Relaxed surfaces of Se2Sb2Te (R3m)

Miller indices refer to the conventional cell with roughly a = 4.1 Å, c = 29.3 Å. A slab's termination, or an adsorbate's site, needn't be the most stable one. Unless it was free, the lattice is the bulk crystal's, which may come from another functional.

A (0001) slab (4 Sb, 4 Se and 2 Te atoms), relaxed in r2SCAN+rVV10 with the first 4 atoms held:
10
Lattice="4.1159 0 0 -2.058 3.5645 0 0 0 31.1092" pbc="T T F"
Sb 0 0 12.311
Te 2.058 1.188 14.075
Se 0 2.376 17.034
Sb 0 0 18.537
Se 0 0 7.162
Sb 2.058 1.188 8.647
Se 0 2.376 10.488
Se 2.058 1.188 20.367
Sb 0 2.376 22.197
Te 0 0 23.962

A (11-20) slab (12 Sb, 12 Se and 6 Te atoms), relaxed in r2SCAN+rVV10 with the first 10 atoms held:
30
Lattice="7.129 0 0 2.3763 9.8939 0 0 0 24.5698" pbc="T T F"
Se 7.129 0.017 11.256
Sb 4.753 1.874 11.256
Te 2.376 3.638 11.256
Se 7.129 6.597 11.256
Sb 4.753 8.1 11.256
Se 3.565 0.017 13.314
Sb 1.188 1.874 13.314
Te 5.941 3.638 13.314
Se 3.565 6.597 13.314
Sb 8.317 8.1 13.314
Te 2.232 3.361 6.901
Sb 4.564 1.793 7.049
Se 7.331 6.568 7.194
Sb 5.148 7.908 7.188
Se 2.47 9.842 7.157
Se 6.056 9.877 8.832
Sb 1.071 1.76 8.948
Sb 8.598 8.153 8.949
Te 5.838 3.482 8.983
Se 3.801 6.586 9.051
Se 7.365 6.586 15.519
Sb 4.635 1.76 15.622
Te 2.274 3.482 15.587
Sb 5.033 8.153 15.62
Se 2.492 9.877 15.738
Se 3.766 6.568 17.376
Sb 8.712 7.908 17.382
Se 6.034 9.842 17.413
Sb 0.999 1.793 17.521
Te 5.796 3.361 17.669

A (0 1 -1 11) slab (12 Sb, 12 Se and 6 Te atoms), relaxed in r2SCAN+rVV10 with the first 13 atoms held:
30
Lattice="4.1159 0 0 2.058 16.3924 0 0 0 27.6981" pbc="T T F"
Se 2.058 14.69 11.443
Sb 2.058 0.152 11.924
Te 2.058 9.115 11.952
Se 4.116 2.193 12.651
Sb 2.058 4.261 13.414
Se 4.116 11.848 13.594
Te 4.116 6.273 14.104
Sb 2.058 13.703 14.075
Se 4.116 15.743 14.803
Sb 4.116 1.419 15.566
Se 2.058 9.006 15.746
Sb 4.116 10.86 16.227
Te 2.058 3.431 16.255
Se 4.116 3.854 7.233
Sb 2.058 5.826 7.818
Se 4.116 7.743 8.402
Se 2.058 0.979 9.255
Sb 2.058 10.251 9.292
Sb 4.116 2.831 9.632
Te 4.116 12.136 9.771
Se 2.058 5.012 10.348
Sb 4.116 7.133 11.133
Se 2.058 12.902 17.133
Se 4.116 6.229 17.707
Sb 4.116 15.115 17.879
Sb 2.058 7.87 18.18
Te 4.116 0.725 18.472
Se 4.116 10.114 18.992
Sb 2.058 11.98 19.637
Te 4.116 14.089 20.506

A (01-18) slab (12 Sb, 12 Se and 6 Te atoms), relaxed in r2SCAN+rVV10 with the first 10 atoms held:
30
Lattice="4.1159 0 0 0 13.7201 0 0 0 28.5098" pbc="T T F"
Se 0 13.538 12.281
Sb 2.058 1.725 12.465
Se 0 3.855 12.863
Sb 2.058 6.017 13.293
Te 0 8.112 13.658
Se 2.058 11.069 14.851
Sb 0 12.976 15.036
Se 2.058 1.385 15.434
Sb 0 3.547 15.864
Te 2.058 5.643 16.229
Se 0 4.54 7.233
Sb 2.058 6.56 7.468
Se 0 8.576 7.743
Sb 2.058 11.221 8.081
Te 0 13.155 8.302
Se 2.058 2.102 9.698
Sb 0 3.995 9.797
Se 2.058 6.221 10.088
Sb 0 8.474 10.49
Te 2.058 10.563 10.878
Se 0 8.511 17.532
Sb 2.058 10.421 17.809
Se 0 12.585 18.263
Sb 2.058 1.206 18.519
Te 0 3.258 18.842
Se 2.058 6.065 19.844
Sb 0 7.76 20.083
Se 2.058 10.144 20.527
Sb 0 12.183 20.873
Te 2.058 0.642 21.322
